Relaxed crystal structures

CdAl4P4Se (R3m), relaxed in r2SCAN+rVV10:
{"group": "R3m", "cell": {"a": 3.911, "c": 49.034}, "sites": [["Cd", "3a", 0, 0, 0], ["Al", "3a", 0, 0, 0.1937], ["Al", "3a", 0, 0, 0.3991], ["Al", "3a", 0, 0, 0.5908], ["Al", "3a", 0, 0, 0.7964], ["P", "3a", 0, 0, 0.0506], ["P", "3a", 0, 0, 0.2423], ["P", "3a", 0, 0, 0.4476], ["P", "3a", 0, 0, 0.8449], ["Se", "3a", 0, 0, 0.6395]]}

CdAl4P4Se (Cm), relaxed in r2SCAN+rVV10:
{"group": "Cm", "cell": {"a": 13.081, "b": 3.899, "c": 9.698, "beta": 119.03}, "sites": [["Cd", "2a", 0.996, 0, 0.994], ["Al", "2a", 0.2061, 0, 0.8167], ["Al", "2a", 0.4107, 0, 0.6075], ["Al", "2a", 0.6185, 0, 0.438], ["Al", "2a", 0.8221, 0, 0.2203], ["Se", "2a", 0.1273, 0.5, 0.1938], ["P", "2a", 0.2946, 0.5, 0.9641], ["P", "2a", 0.507, 0.5, 0.744], ["P", "2a", 0.7177, 0.5, 0.5773], ["P", "2a", 0.9168, 0.5, 0.3646]]}

GaAlAsP (I212121), relaxed in r2SCAN+rVV10:
{"group": "I2_12_12_1", "cell": {"a": 5.555, "b": 5.554, "c": 11.087}, "sites": [["Ga", "4a", 0.2614, 0, 0.25], ["Al", "4b", 0.25, 0.4879, 0], ["As", "4c", 0, 0.25, 0.3756], ["P", "4c", 0, 0.25, 0.875]]}

Sr3Al2P4 (C2/c), relaxed in r2SCAN+rVV10:
{"group": "C2/c", "cell": {"a": 13.152, "b": 10.154, "c": 6.646, "beta": 91.13}, "sites": [["Sr", "4e", 0, 0.0981, 0.25], ["Sr", "8f", 0.1221, 0.3694, 0.5419], ["Al", "8f", 0.205, 0.1232, 0.9197], ["P", "8f", 0.1183, 0.3227, 0.0242], ["P", "8f", 0.1607, 0.0794, 0.578]]}

Sr3GaAlP4 (C2), relaxed in r2SCAN+rVV10:
{"group": "C2", "cell": {"a": 13.157, "b": 10.171, "c": 6.634, "beta": 90.76}, "sites": [["Sr", "2a", 0, 0.0981, 0], ["Sr", "2b", 0, 0.9004, 0.5], ["Sr", "4c", 0.1209, 0.3716, 0.2882], ["Sr", "4c", 0.124, 0.6311, 0.7931], ["Al", "4c", 0.2056, 0.125, 0.6697], ["Ga", "4c", 0.2036, 0.8807, 0.1673], ["P", "4c", 0.1188, 0.3239, 0.7734], ["P", "4c", 0.1178, 0.6779, 0.2741], ["P", "4c", 0.1585, 0.0829, 0.3293], ["P", "4c", 0.1608, 0.9214, 0.8234]]}

Ga3AlP4 (P-43m), relaxed in r2SCAN+rVV10:
{"group": "P-43m", "cell": {"a": 5.444}, "sites": [["Ga", "3c", 0, 0.5, 0.5], ["Al", "1a", 0, 0, 0], ["P", "4e", 0.2499, 0.2499, 0.2499]]}
